Relaxed structures: amorphous SiO2/HfO2 with an oxide layer of 50% Cs and 50% Zr

Each slab has the added oxide between SiO2 below and HfO2 above. Learned potentials melted, quenched and relaxed it. DFT then relaxed only its middle, for up to 12 steps.

A slab (Cs4Hf24O106Si24Zr4), relaxed in r2SCAN:
162
Lattice="10.5 0 0 0 10.5 0 0 0 30" pbc="T T F"
O 8.869 8.301 5.443
O 10.175 5.834 5.564
O 0.759 0.532 5.7
O 0.396 3.266 5.746
O 6.502 7.397 5.69
O 6.655 10.052 5.693
O 6.299 2.237 5.829
O 8.28 4 5.844
O 0.887 8.255 6.005
Si 10.03 7.358 6.131
Si 7.415 8.677 6.087
Si 9.808 4.388 6.239
O 5.803 4.938 6.242
Si 6.811 3.659 6.436
Si 0.844 1.93 6.551
Si 6.358 0.833 6.674
Si 0.954 9.727 6.686
Si 6.037 6.415 6.885
O 2.39 1.992 7.114
O 4.859 0.7 7.39
O 2.43 9.941 7.354
O 4.779 7.23 7.527
O 7.738 0.859 7.573
O 9.678 7.114 7.694
O 7.6 8.695 7.73
O 10.159 9.803 7.708
Si 3.263 0.778 7.824
O 10.222 1.77 7.751
O 9.866 4.404 7.853
O 6.827 3.411 8.033
O 7.197 6.24 8.044
Si 9.21 0.554 8.22
Si 8.287 7.394 8.462
O 2.878 5.903 8.595
O 4.265 3.652 8.851
Si 3.914 7.117 8.87
O 1.562 3.682 9.249
Si 5.823 3.302 9.312
Si 10.474 4.074 9.293
O 2.992 8.382 9.3
O 3.145 0.962 9.439
Si 2.967 4.474 9.413
O 5.894 1.715 9.649
O 9.065 0.466 9.815
O 9.526 2.972 10.002
O 10.483 5.521 10.037
O 8.632 7.43 10.036
O 4.78 6.82 10.229
O 0.56 8.176 10.488
O 6.296 4.229 10.58
Si 10.053 6.923 10.673
Si 2.147 8.46 10.685
Si 8.986 1.7 10.881
Si 6.048 0.824 10.999
O 3.264 4.817 10.992
Si 3.088 0.87 11.06
O 6.15 9.714 11.075
O 2.468 9.879 11.387
O 7.47 1.519 11.548
Si 3.864 6.232 11.52
O 4.573 1.1 11.711
O 2.612 7.276 11.679
O 2.098 1.891 11.804
O 8.564 4.186 11.922
Si 7.01 4.722 11.988
O 10.008 1.501 12.104
O 7.256 6.326 12.224
O 10 6.458 12.27
Zr 6.137 8.146 12.434
O 0.61 3.905 12.471
Si 9.816 4.801 12.735
Si 0.82 2.283 12.762
O 4.793 6.424 12.768
O 7.922 8.661 13.169
O 6.369 4.063 13.3
Zr 8.66 7.055 14.044
O 5.233 8.781 14.094
O 9.38 5.07 14.25
O 0.864 1.925 14.285
Cs 8.007 0.82 14.382
Cs 2.159 9.885 14.531
O 6.984 6.684 15.126
Zr 5.933 4.652 15.182
O 5.272 2.887 15.682
O 4.479 5.885 15.654
O 9.392 7.53 15.806
Hf 5.076 7.76 15.811
Cs 10.05 3.028 16.69
O 3.553 8.446 16.801
O 7.178 4.803 16.864
O 6.748 0.311 16.978
O 3.409 0.631 16.955
Zr 5.153 1.465 17.071
Hf 7.995 6.912 17.073
O 6.431 8.142 17.302
Cs 2.827 4.675 17.78
Hf 3.104 9.583 18.375
O 8.76 8.351 18.529
O 5.493 2.754 18.637
O 8.426 5.802 18.73
O 1.355 8.214 18.722
O 1.445 0.319 18.772
O 8.783 0.409 18.809
O 5.196 5.777 18.782
Hf 7.013 9.795 18.759
O 5.005 0.034 18.896
Hf 6.726 4.524 18.908
Hf 10.358 9.554 19.244
O 10.496 2.706 19.781
O 3.671 8.279 19.843
O 3.244 2.756 20.017
O 7.604 3.217 20.069
O 6.757 8.193 20.132
Hf 4.883 1.551 20.308
Hf 1.622 1.695 20.323
Hf 5.033 6.966 20.342
Hf 8.555 7.023 20.338
Hf 8.796 1.76 20.357
Hf 1.502 7.021 20.436
O 6.869 0.552 20.65
O 10.462 5.791 20.718
O 10.234 8.268 20.738
O 3.301 0.369 20.846
O 6.868 5.694 20.815
O 3.202 5.886 20.822
O 10.401 0.356 20.878
O 1.585 1.631 22.451
O 5.088 1.627 22.451
O 8.593 1.63 22.455
O 1.589 6.882 22.463
O 5.091 6.877 22.46
O 8.596 6.879 22.459
O 5.088 4.351 22.649
O 5.094 9.6 22.645
O 8.597 9.602 22.649
O 1.592 4.355 22.659
O 8.593 4.353 22.654
O 1.593 9.602 22.651
Hf 3.343 0.217 22.931
Hf 6.845 0.217 22.934
Hf 10.344 0.221 22.937
Hf 3.341 5.469 22.947
Hf 6.841 5.468 22.94
Hf 10.343 5.471 22.947
Hf 1.59 2.879 24.041
Hf 5.089 2.879 24.036
Hf 8.591 2.882 24.041
Hf 1.593 8.135 24.046
Hf 5.094 8.133 24.041
Hf 8.595 8.133 24.041
O 3.339 1.586 24.402
O 6.84 1.586 24.407
O 10.341 1.589 24.412
O 3.343 6.84 24.417
O 6.846 6.838 24.412
O 10.342 6.841 24.421
O 3.342 4.028 24.474
O 6.837 4.028 24.464
O 10.34 4.03 24.473
O 3.346 9.283 24.464
O 6.844 9.28 24.462
O 10.344 9.285 24.469

A slab (Cs4Hf24O106Si24Zr4), relaxed in r2SCAN:
162
Lattice="10.5 0 0 0 10.5 0 0 0 30" pbc="T T F"
O 4.819 0.511 5.413
O 2.461 5.691 5.577
O 5.513 8.206 5.565
O 2.208 0.648 5.742
O 7.657 6.452 5.719
O 1.726 8.403 5.68
O 7.354 10.024 5.681
O 10.147 10.12 5.654
O 3.628 3.132 5.768
O 5.112 5.533 5.754
O 10.402 6.494 5.947
Si 5.764 9.775 6.009
Si 3.611 1.467 6.09
Si 3.704 4.766 6.18
Si 6.106 6.777 6.157
Si 1.471 6.856 6.215
Si 1.202 9.896 6.16
Si 8.765 9.824 6.498
Si 8.962 6.721 6.689
O 8.879 8.307 7.094
O 5.441 9.821 7.616
O 8.666 0.412 7.688
O 3.866 1.414 7.691
O 8.414 3.063 7.835
O 3.632 4.993 7.801
O 1.766 6.825 7.824
O 6.324 6.992 7.763
O 1.096 9.805 7.764
O 8.94 5.704 7.969
Si 5.03 0.634 8.507
Si 7.987 1.631 8.485
O 6.371 1.542 8.557
Si 3.048 6.274 8.645
Si 8.961 4.293 8.765
O 4.09 7.516 8.844
O 0.04 3.918 9.126
Si 5.693 7.514 9.167
Si 0.702 10.22 9.271
O 0.627 1.352 9.358
O 9.868 9.402 9.669
O 7.794 4.409 9.895
O 4.473 0.369 9.96
Si 0.868 2.802 10.033
O 8.461 1.513 10.052
O 2.476 3.105 10.113
O 6.325 8.585 10.052
O 5.226 3.447 10.244
O 2.722 5.944 10.197
O 5.471 5.949 10.327
O 1.762 9.822 10.474
Si 6.436 4.499 10.765
Si 3.817 3.219 11.04
O 8.781 7.122 10.975
Si 9.208 8.615 10.966
Si 4.01 5.953 11.21
Si 4.923 0.65 11.467
Si 8.003 0.851 11.461
O 0.352 2.896 11.595
O 8.236 9.776 11.632
O 6.435 1.154 11.713
O 3.964 1.89 11.972
O 3.72 4.56 11.998
Si 1.228 9.671 12.002
O 10.469 8.681 12.099
O 4.061 7.212 12.177
O 6.657 4.544 12.302
O 4.68 9.836 12.306
Cs 0.455 5.748 12.591
O 0.832 0.584 12.679
O 8.842 1.591 12.663
Si 10.433 1.931 12.874
Si 3.874 8.628 12.966
O 2.295 8.967 12.972
Cs 7.015 7.113 13.381
O 0.181 2.503 14.367
O 4.457 8.441 14.418
Cs 6.163 2.571 14.496
Cs 10.126 9.331 15.078
O 3.604 4.126 15.421
O 3.666 0.755 15.579
Zr 2.59 2.487 15.82
O 6.18 4.753 16.267
Zr 4.12 9.32 16.259
O 0.951 1.058 16.439
O 8.353 1.116 16.363
Hf 9.99 2.414 16.369
O 0.966 3.877 16.402
Zr 4.529 5.837 16.398
O 5.579 7.663 16.463
O 2.744 7.79 16.542
O 5.54 9.879 17.72
O 8.568 3.222 17.775
O 2.886 2.505 17.858
O 3.068 5.632 17.946
Zr 7.053 0.804 17.963
O 5.847 2.48 17.953
O 0.455 6.124 18.039
O 0.41 9.393 18.018
O 8.042 6.182 18.055
O 8.064 9.361 18.054
O 2.96 9.685 18.096
Hf 6.802 4.332 18.217
Hf 1.626 7.77 18.25
Hf 6.706 7.799 18.247
O 0.343 2.461 18.315
O 5.535 6 18.259
Hf 1.43 4.333 18.355
Hf 1.413 0.671 18.456
Hf 4.259 2.495 19.517
Hf 9.391 6.118 19.58
Hf 9.405 9.427 19.596
Hf 4.276 9.716 19.638
Hf 9.353 2.657 19.669
Hf 4.126 5.936 19.681
O 5.277 7.961 19.688
O 5.348 0.83 19.849
O 8.006 0.981 19.765
O 5.3 4.184 19.789
O 0.018 4.388 19.843
O 0.001 0.649 19.885
O 2.742 7.639 19.922
O 0.023 7.777 19.888
O 2.764 0.857 20.035
O 2.744 4.245 20.032
O 7.96 4.269 20.047
O 7.965 7.785 20.085
O 3.849 2.539 21.698
O 9.101 2.539 21.716
O 3.844 6.037 21.698
O 9.096 6.043 21.715
O 9.105 9.549 21.716
O 3.85 9.552 21.699
O 1.319 2.539 21.902
O 6.575 2.541 21.908
O 1.316 6.038 21.899
O 6.571 6.043 21.902
O 1.322 9.541 21.904
O 6.576 9.544 21.907
Hf 2.436 0.791 22.184
Hf 7.691 0.792 22.201
Hf 2.432 4.289 22.182
Hf 7.686 4.292 22.198
Hf 2.431 7.79 22.18
Hf 7.686 7.792 22.199
Hf 5.096 2.54 23.289
Hf 10.353 2.537 23.299
Hf 5.095 6.04 23.286
Hf 10.35 6.037 23.298
Hf 5.098 9.544 23.287
Hf 10.355 9.539 23.299
O 3.802 7.793 23.65
O 1.002 0.788 23.719
O 3.805 0.796 23.66
O 6.245 0.791 23.721
O 9.059 0.791 23.678
O 0.998 4.288 23.717
O 3.801 4.292 23.655
O 6.241 4.294 23.716
O 9.055 4.29 23.672
O 0.998 7.785 23.714
O 6.241 7.791 23.718
O 9.056 7.792 23.672

A slab (Cs4Hf24O106Si24Zr4), relaxed in r2SCAN:
162
Lattice="10.5 0 0 0 10.5 0 0 0 30" pbc="T T F"
O 3.032 5.545 5.311
O 1.016 7.548 5.345
O 3.666 2.724 5.387
O 10.329 9.98 5.536
O 8.821 7.913 5.612
O 6.169 8.656 5.735
O 4.324 0.111 5.772
O 1.853 0.997 5.918
O 9.912 2.078 6.032
O 6.963 6.157 5.975
Si 2.386 6.914 5.992
O 3.54 8.05 5.973
Si 10.304 8.427 6.014
Si 3.625 4.202 6.077
Si 3.38 1.358 6.239
Si 7.364 7.682 6.279
Si 4.714 9.126 6.316
Si 0.332 0.782 6.354
O 5.187 4.408 6.444
O 7.902 3.769 6.464
O 10.488 4.592 6.756
Si 6.7 4.818 6.821
Si 9.413 3.357 6.899
O 2.556 3.998 7.3
O 1.871 6.428 7.476
O 10.494 8.426 7.644
Si 1.29 4.928 7.712
O 3.558 1.579 7.846
O 7.48 7.823 7.878
O 4.841 9.188 7.918
O 0.295 0.471 7.958
O 6.757 5.049 8.433
O 9.469 2.91 8.46
Si 10.331 9.633 8.733
O 4.723 3.605 9.06
O 8.777 9.714 9.127
Si 4.304 2.032 9.168
O 0.766 4.737 9.213
O 5.554 0.956 9.286
Si 5.247 9.836 9.341
Si 7.838 8.419 9.401
Si 10.189 3.628 9.729
Si 5.803 4.619 9.662
O 6.465 9.014 9.971
O 0.708 9.606 10.067
O 3.231 1.624 10.326
O 4.085 9.646 10.45
O 4.889 5.675 10.538
O 0.573 2.573 10.561
O 9.116 4.303 10.733
O 8.528 7.626 10.671
O 6.395 3.917 11.032
Si 3.45 0.341 11.322
Si 0.649 9.919 11.655
Si 5.218 4.747 11.896
Si 0.591 2.286 12.149
O 2.203 10.109 12.061
O 10.42 0.783 12.208
Si 9.203 7.609 12.238
Si 9.334 4.7 12.309
O 10.022 6.17 12.315
O 10.473 8.654 12.331
O 4.078 3.721 12.385
O 4.344 1.021 12.488
O 2.025 2.26 12.836
O 10.241 3.456 12.895
O 5.691 5.718 13.054
Si 3.625 2.361 13.179
Cs 7.369 1.132 13.337
O 8.087 4.827 13.26
O 8.285 7.939 13.489
Cs 2.904 7.186 13.852
Si 6.746 5.075 14.178
O 6.319 3.595 14.569
O 3.855 2.211 14.712
O 6.882 6.247 15.265
O 4.176 5.099 15.568
Zr 8.006 8.133 15.72
O 8.059 10.147 15.777
Zr 4.899 3.287 16.179
Cs 0.944 4.819 16.332
Cs 1.534 0.569 16.548
Hf 5.178 6.371 16.774
O 3.365 7.461 16.776
O 9.548 7.714 16.788
O 6.435 8.028 17.01
O 6.398 2.089 17.211
O 6.021 4.632 17.35
Hf 8.01 0.813 17.43
O 3.305 2.803 17.357
O 9.539 2.164 17.491
O 1.095 6.614 18.598
O 9.333 10.053 18.605
Zr 2.866 7.806 18.686
O 6.946 10.179 18.741
O 4.842 6.801 18.763
Hf 10.009 8.028 18.832
O 1.312 9.187 18.912
Zr 6.376 3.356 19.029
O 8.217 4.471 19.048
O 4.357 9.319 19.024
O 1.099 3.826 19.097
O 4.522 4.344 19.202
O 8.083 7.45 19.179
Hf 6.243 8.318 19.188
Hf 3.062 2.976 19.328
Hf 9.683 2.979 19.366
O 7.844 1.909 19.589
O 4.944 1.941 19.829
O 2.528 1.135 19.868
Hf 8.273 0.081 20.391
Hf 4.431 0.142 20.51
O 10.134 1.374 20.491
Hf 1.117 5.47 20.457
O 2.859 6.679 20.462
O 9.999 6.719 20.535
Hf 4.657 5.687 20.636
Hf 8.13 5.817 20.586
Hf 1.069 10.419 20.559
O 6.303 6.889 20.804
O 6.41 4.307 20.97
O 9.847 4.254 21.042
O 9.829 9.313 20.993
O 6.34 9.637 20.993
O 2.809 4.17 21.06
O 2.826 9.481 21.133
O 1.097 0.147 22.677
O 4.605 0.149 22.672
O 8.107 0.143 22.681
O 1.094 5.394 22.678
O 4.603 5.394 22.674
O 8.099 5.393 22.677
O 1.098 2.87 22.866
O 4.601 2.873 22.867
O 8.098 2.865 22.866
O 1.102 8.122 22.869
O 4.606 8.124 22.857
O 8.108 8.119 22.869
Hf 2.849 3.99 23.159
Hf 6.352 3.99 23.161
Hf 9.847 3.989 23.159
Hf 2.855 9.241 23.155
Hf 6.358 9.242 23.156
Hf 9.855 9.242 23.166
Hf 1.1 1.405 24.258
Hf 4.602 1.407 24.256
Hf 8.1 1.405 24.262
Hf 1.099 6.656 24.258
Hf 4.602 6.659 24.251
Hf 8.101 6.654 24.259
O 2.856 0.117 24.623
O 6.353 0.118 24.625
O 9.855 0.116 24.638
O 2.85 5.369 24.623
O 6.352 5.368 24.63
O 9.849 5.365 24.63
O 2.849 2.558 24.686
O 6.35 2.559 24.691
O 9.849 2.557 24.687
O 2.855 7.808 24.68
O 6.35 7.809 24.681
O 9.852 7.807 24.694

A slab (Cs4Hf24O106Si24Zr4), relaxed in r2SCAN:
162
Lattice="10.5 0 0 0 10.5 0 0 0 30" pbc="T T F"
O 9.397 2.346 5.312
O 0.727 4.237 5.346
O 8.346 4.826 5.319
Si 9.644 3.925 5.714
O 1.41 1.772 5.782
O 10.32 10.194 5.803
O 6.551 6.678 5.926
O 3.377 3.662 5.99
Si 10.37 1.303 6.098
Si 1.814 3.294 6.192
O 2.364 9.515 6.307
Si 7.235 5.285 6.436
O 4.699 8.564 6.531
O 6.019 4.172 6.581
Si 0.819 9.331 6.758
O 4.219 6.012 6.851
Si 5.361 7.169 6.918
Si 4.443 4.417 6.973
O 0.429 7.787 7.086
O 9.6 4.135 7.301
Si 3.451 9.07 7.435
O 9.992 1.498 7.68
O 1.483 3.366 7.79
O 7.773 5.666 7.945
O 2.749 7.837 8.273
O 0.869 9.965 8.258
Si 0.24 4.218 8.42
Si 1.226 7.245 8.435
O 5.928 7.349 8.446
O 4.053 10.207 8.438
O 4.112 3.984 8.498
O 0.948 5.666 8.531
Si 10.428 0.563 8.933
Si 6.966 6.329 9.155
O 8.966 0.049 9.541
O 0.667 7.847 9.828
O 6.23 0.267 9.921
O 10.274 3.714 9.868
O 6.118 5.196 9.929
Si 4.614 10.469 9.941
Si 4.628 4.54 9.964
O 8.076 7.089 10.038
O 0.651 1.256 10.174
O 3.678 1.184 10.389
O 3.588 5.653 10.526
Si 7.721 0.207 10.588
Si 0.54 2.708 10.892
O 4.334 9.278 11.015
O 2.06 3.15 11.128
O 4.683 3.367 11.064
Si 0.841 7.749 11.416
O 7.909 1.54 11.522
Si 3.459 2.365 11.458
Si 8.289 7.742 11.491
O 7.735 9.286 11.461
O 1.446 6.323 11.88
Si 3.033 5.971 12.017
O 9.832 7.897 12.003
O 1.836 8.915 12.003
O 10.193 2.627 12.256
Si 3.479 8.89 12.354
O 7.515 6.748 12.515
O 3.78 7.301 12.582
Si 8.605 2.482 12.735
O 3.413 1.79 12.934
O 8.121 4.083 12.893
O 3.195 4.739 13.047
O 5.752 4.893 13.423
Si 7.285 5.393 13.444
O 3.863 9.754 13.651
O 8.525 1.696 14.094
Si 4.355 4.596 14.208
Cs 6.969 9.405 14.191
Cs 0.246 10.314 14.159
Zr 3.955 1.093 14.793
O 7.589 5.944 14.942
O 4.34 3.174 14.973
O 4.015 5.859 15.153
Cs 0.771 3.503 15.753
O 9.743 7.612 15.813
O 5.507 0.518 15.991
O 2.459 0.771 15.989
Cs 7.24 3.058 16.275
Zr 7.993 7.009 16.635
O 5.689 8.193 16.738
Zr 4.157 6.902 16.777
O 2.7 8.482 16.847
Hf 0.833 7.63 16.968
O 5.656 5.463 17.322
O 9.196 5.499 17.3
O 2.042 5.909 17.26
O 7.973 9.184 17.333
O 0.371 9.596 17.304
Hf 5.979 10.026 17.675
Hf 2.225 0.02 17.892
O 9.919 1.838 18.161
Hf 9.272 10.472 18.412
O 4.213 0.391 18.488
O 2.161 1.986 18.483
O 7.332 0.817 18.631
O 7.533 6.715 18.762
O 4 6.662 18.892
O 0.361 7.154 18.89
O 5.658 3.046 18.997
Hf 5.631 5.079 19.182
Zr 2.126 5.475 19.226
Hf 9.212 5.38 19.256
O 0.456 4.267 19.574
O 0.571 10.498 19.593
Hf 3.918 2.097 19.748
O 3.605 4.213 19.651
O 7.686 4.211 19.739
O 5.774 8.958 19.653
O 2.494 9.056 19.65
Hf 0.523 2.104 19.908
O 9.061 9.136 20.026
Hf 7.25 2.219 20.144
Hf 7.451 7.949 20.315
Hf 4.068 8.052 20.326
Hf 0.579 8.531 20.375
O 9.139 1.559 20.701
O 5.595 1.331 20.819
O 5.74 6.58 20.791
O 9.133 6.667 20.828
O 2.167 6.804 20.795
O 2.275 1.553 20.86
O 0.429 2.664 22.41
O 3.935 2.66 22.408
O 7.435 2.662 22.409
O 0.427 7.916 22.423
O 3.934 7.912 22.42
O 7.435 7.914 22.422
O 0.435 0.136 22.609
O 3.936 0.134 22.606
O 7.437 0.134 22.609
O 0.437 5.389 22.616
O 3.937 5.387 22.612
O 7.438 5.387 22.614
Hf 2.186 1.25 22.891
Hf 5.688 1.249 22.892
Hf 9.185 1.252 22.894
Hf 2.186 6.502 22.905
Hf 5.688 6.501 22.905
Hf 9.186 6.505 22.909
Hf 0.437 3.913 23.997
Hf 3.937 3.912 23.994
Hf 7.437 3.911 23.997
Hf 0.435 9.169 24.004
Hf 3.936 9.167 24.001
Hf 7.436 9.167 24.003
O 2.185 2.619 24.362
O 5.686 2.618 24.363
O 9.185 2.619 24.369
O 2.19 5.059 24.428
O 5.687 5.058 24.427
O 9.188 5.06 24.429
O 2.183 7.873 24.376
O 5.685 7.872 24.377
O 9.183 7.873 24.384
O 2.187 10.314 24.422
O 5.685 10.314 24.423
O 9.186 10.316 24.425

A slab (Cs4Hf24O106Si24Zr4), relaxed in r2SCAN:
162
Lattice="10.5 0 0 0 10.5 0 0 0 30" pbc="T T F"
O 9.19 0.723 5.298
O 6.332 1.3 5.277
O 3.861 0.31 5.44
O 1.359 10.039 5.523
O 3.289 8.157 5.704
O 3.444 5.372 5.856
Si 7.74 1.018 6.051
Si 4.929 1.329 6.13
Si 2.856 9.693 6.086
Si 10.483 0.13 6.169
O 4.402 2.863 6.211
Si 3.821 6.833 6.483
O 5.456 6.79 6.5
Si 3.469 4.04 6.806
O 7.414 4.981 6.77
O 7.447 10.14 6.833
O 1.947 3.514 6.856
O 8.003 7.577 6.866
O 0.426 1.409 7.039
O 7.867 2.301 7.038
O 9.841 3.925 7.004
O 9.927 9.384 7.042
Si 6.879 6.454 7.195
Si 0.567 2.962 7.43
Si 8.284 3.799 7.466
Si 8.409 9.022 7.471
O 5.157 0.792 7.664
O 3.045 9.826 7.716
O 3.082 6.84 7.961
O 3.98 4.497 8.311
O 5.314 8.679 8.484
Si 4.472 10.071 8.49
O 6.716 6.516 8.814
O 0.556 2.949 9.048
O 8.104 3.951 9.057
Si 3.428 5.805 9.13
O 8.279 9.181 9.063
Si 5.713 7.503 9.575
O 4.597 0.139 10.014
O 2.165 5.417 10.009
O 4.477 6.587 10.096
O 6.284 2.308 10.164
Si 7.614 3.202 10.409
Si 0.009 2.858 10.598
Si 7.756 9.156 10.585
O 8.967 2.384 10.767
O 6.493 8.137 10.817
O 7.203 0.097 10.909
Si 5.802 0.911 10.928
O 0.504 7.156 11.076
O 0.184 4.382 11.2
Si 1.151 5.68 11.242
O 0.794 1.798 11.531
O 8.939 8.692 11.528
O 7.278 4.234 11.6
Cs 3.516 3.126 11.825
Si 10.422 8.382 12.004
O 0.807 9.719 12.002
O 5.259 1.095 12.372
O 2.005 5.677 12.615
Si 0.855 0.694 12.796
Cs 3.887 8.958 12.792
Si 7.319 5.072 12.98
O 8.862 5.693 13.032
O 5.95 5.942 13.084
O 10.368 7.82 13.515
O 2.205 0.899 13.561
O 10.029 0.808 13.784
Si 9.792 6.453 14.127
Si 2.313 5.664 14.236
O 7.124 4.263 14.388
O 3.204 4.368 14.64
O 3.349 6.805 14.689
O 0.709 5.797 14.825
O 8.091 9.761 14.863
Zr 5.152 5.595 14.965
Si 9.058 0.526 15.099
Cs 5.015 1.394 15.132
O 8.178 1.899 15.381
O 8.851 6.695 15.398
O 5.99 7.137 15.617
Cs 1.504 2.32 16.014
Zr 7.9 3.635 16.22
Zr 7.291 8.489 16.257
O 9.904 0.391 16.483
O 5.983 4.388 16.686
O 9.622 4.394 16.788
O 5.96 9.806 16.771
Zr 10.077 6.68 17.08
O 9.254 8.465 17.116
O 8.614 6.133 18.29
Hf 9.781 10.02 18.323
O 7.095 8.103 18.367
O 1.085 0.484 18.497
O 7.753 3.294 18.458
O 0.837 5.714 18.47
O 0.878 8.36 18.511
O 7.81 0.265 18.57
O 4.124 0.404 18.581
O 4.086 3.115 18.613
O 4.126 5.61 18.573
Hf 5.744 4.316 18.747
O 4.171 8.382 18.714
O 0.808 3.222 18.784
Hf 5.895 9.708 18.781
Hf 9.591 4.363 19.009
Hf 2.496 4.476 19.119
Hf 2.561 9.665 19.079
O 6.19 5.847 20.001
Hf 7.818 7.159 20.039
Hf 7.785 1.675 20.079
Hf 4.353 7.006 20.119
O 9.627 0.65 20.153
Hf 0.829 1.721 20.178
Hf 4.264 1.731 20.151
Hf 0.717 7.091 20.181
O 6.012 0.637 20.321
O 9.481 8.381 20.431
O 5.977 3.134 20.475
O 9.598 5.787 20.47
O 2.482 5.896 20.479
O 2.534 0.584 20.561
O 2.552 3.146 20.646
O 9.415 3.086 20.589
O 2.455 8.386 20.645
O 6.017 8.364 20.616
O 0.759 1.982 22.258
O 4.255 1.983 22.259
O 7.758 1.982 22.259
O 0.759 7.233 22.262
O 4.256 7.232 22.263
O 7.754 7.234 22.262
O 0.756 4.504 22.45
O 4.257 4.505 22.455
O 7.757 4.505 22.453
O 0.756 9.754 22.453
O 4.259 9.757 22.452
O 7.755 9.754 22.456
Hf 2.506 3.387 22.743
Hf 6.006 3.387 22.743
Hf 9.506 3.386 22.743
Hf 2.507 8.637 22.746
Hf 6.005 8.636 22.749
Hf 9.506 8.636 22.747
Hf 0.757 0.721 23.839
Hf 4.258 0.721 23.84
Hf 7.757 0.72 23.842
Hf 0.757 5.97 23.841
Hf 4.256 5.971 23.844
Hf 7.757 5.97 23.842
O 2.505 2.01 24.216
O 6.007 2.005 24.21
O 9.506 2.006 24.212
O 2.506 7.261 24.218
O 6.003 7.256 24.218
O 9.507 7.257 24.216
O 2.504 4.819 24.27
O 6.008 4.815 24.272
O 9.507 4.817 24.27
O 2.508 10.071 24.269
O 6.006 10.065 24.277
O 9.507 10.067 24.273

A slab (Cs4Hf24O106Si24Zr4), relaxed in r2SCAN:
162
Lattice="10.5 0 0 0 10.5 0 0 0 30" pbc="T T F"
O 3.067 4.83 5.347
O 4.667 7.1 5.415
O 5.625 4.54 5.467
O 2.52 8.545 5.542
O 5.421 1.825 5.727
O 1.335 2.779 5.756
O 0.708 10.421 5.799
Si 4.436 5.567 5.861
O 0.04 7.7 5.876
O 4.965 9.688 5.859
O 9.241 5.176 5.987
O 3.071 0.876 6.248
O 7.597 3.036 6.226
Si 4.02 8.399 6.151
Si 5.995 3.208 6.331
Si 1.106 8.886 6.259
Si 1.522 1.25 6.362
Si 2.011 4.146 6.389
Si 4.64 0.647 6.493
Si 10.241 6.297 6.654
O 1.077 5.396 6.843
Si 8.636 4.002 6.956
O 4.352 5.691 7.481
O 9.753 3.099 7.697
O 2.792 3.655 7.742
O 3.855 8.33 7.781
O 1.115 1.322 7.907
O 5.402 3.393 7.856
O 1.316 8.785 7.886
O 5.012 0.699 8.077
O 7.817 4.798 8.113
O 9.558 6.74 8.074
Si 4.153 4.334 8.34
Si 10.461 2.067 8.715
Si 2.661 8.774 8.803
Si 8.626 5.834 9.042
O 2.985 10.284 9.355
O 9.411 1.034 9.455
Si 4.479 0.371 9.604
O 0.75 2.848 9.903
O 4.112 4.7 9.918
O 7.542 6.618 9.932
O 2.543 7.777 10.003
O 9.553 4.954 10.052
Cs 6.944 2.388 10.391
O 4.058 1.751 10.534
O 5.576 10.16 10.453
O 9.693 9.03 10.552
Si 9.691 0.147 10.786
Si 0.815 2.467 11.459
Si 4.314 5.087 11.486
Si 7.14 6.431 11.485
O 0.418 0.882 11.581
Si 9.556 4.848 11.652
O 5.585 6.107 11.666
Si 3.825 2.265 12.049
Si 8.872 8.857 11.992
O 8.537 10.485 12.001
O 10.114 3.391 12.148
O 7.996 5.14 12.1
Cs 3.504 8.993 12.129
O 2.217 2.657 12.206
O 4.685 3.655 12.184
O 7.659 7.815 12.18
O 10.472 5.994 12.28
O 3.09 5.679 12.375
O 10.09 8.523 13.041
O 4.232 1.312 13.297
Si 10.489 7.014 13.521
Si 2.912 6.105 13.961
O 1.496 6.971 14.094
O 4.168 7.073 14.305
O 9.209 6.646 14.462
Cs 0.78 0.136 14.982
O 2.897 4.864 14.989
O 5.997 9.739 15.138
Zr 4.835 0.971 15.237
O 5.303 3.077 15.212
Cs 8.111 4.018 15.56
O 3.485 10.01 15.611
O 8.837 9.059 15.741
Si 8.713 7.421 15.842
Zr 4.491 8.329 15.828
Zr 4.043 3.867 16.327
O 7.128 7.224 16.272
O 3.216 2.084 16.609
O 6.433 1.134 16.72
O 9.774 6.781 16.836
O 3.163 7.31 16.831
Zr 7.238 9.676 16.798
O 5.549 8.746 17.733
O 5.081 3.435 18.127
O 8.204 0.384 18.419
O 0.991 2.921 18.428
O 8.178 8.328 18.423
O 1.059 0.43 18.473
O 8.226 2.94 18.451
O 1.135 5.643 18.537
O 4.696 5.999 18.499
O 1.07 8.182 18.549
Hf 2.72 1.67 18.636
O 8.092 5.729 18.598
O 4.593 0.754 18.658
Hf 6.41 1.86 18.699
Hf 2.708 6.943 18.671
Hf 6.509 7.035 18.692
Hf 9.912 6.983 18.804
Hf 9.877 1.795 18.949
O 3.02 3.231 19.898
O 3.146 8.529 19.886
Hf 1.174 4.315 20.013
Hf 8.139 4.349 20.048
Hf 4.727 4.496 19.956
Hf 1.166 9.576 19.999
Hf 4.732 9.758 20.011
Hf 8.171 9.586 20.059
O 6.346 8.464 20.188
O 6.384 3.243 20.262
O 9.869 8.477 20.317
O 6.488 0.536 20.413
O 9.897 3.183 20.377
O 2.814 0.489 20.453
O 9.89 0.485 20.485
O 2.915 5.702 20.461
O 9.917 5.695 20.47
O 6.397 5.783 20.464
O 1.162 4.599 22.136
O 4.659 4.597 22.137
O 8.159 4.598 22.135
O 1.161 9.849 22.134
O 4.659 9.847 22.135
O 8.161 9.848 22.132
O 1.162 1.876 22.328
O 4.661 1.875 22.329
O 8.16 1.874 22.328
O 1.162 7.125 22.329
O 4.661 7.123 22.332
O 8.162 7.124 22.328
Hf 2.91 0.762 22.619
Hf 6.41 0.761 22.618
Hf 9.911 0.762 22.617
Hf 2.91 6.011 22.621
Hf 6.411 6.011 22.62
Hf 9.911 6.011 22.619
Hf 1.162 3.347 23.718
Hf 4.661 3.346 23.72
Hf 8.161 3.346 23.719
Hf 1.161 8.598 23.719
Hf 4.662 8.597 23.719
Hf 8.162 8.597 23.716
O 2.912 2.199 24.143
O 6.411 2.201 24.143
O 9.91 2.199 24.142
O 2.908 4.642 24.095
O 6.41 4.643 24.094
O 9.911 4.64 24.092
O 2.911 7.45 24.144
O 6.412 7.452 24.142
O 9.911 7.45 24.144
O 2.909 9.892 24.092
O 6.412 9.892 24.091
O 9.909 9.891 24.089
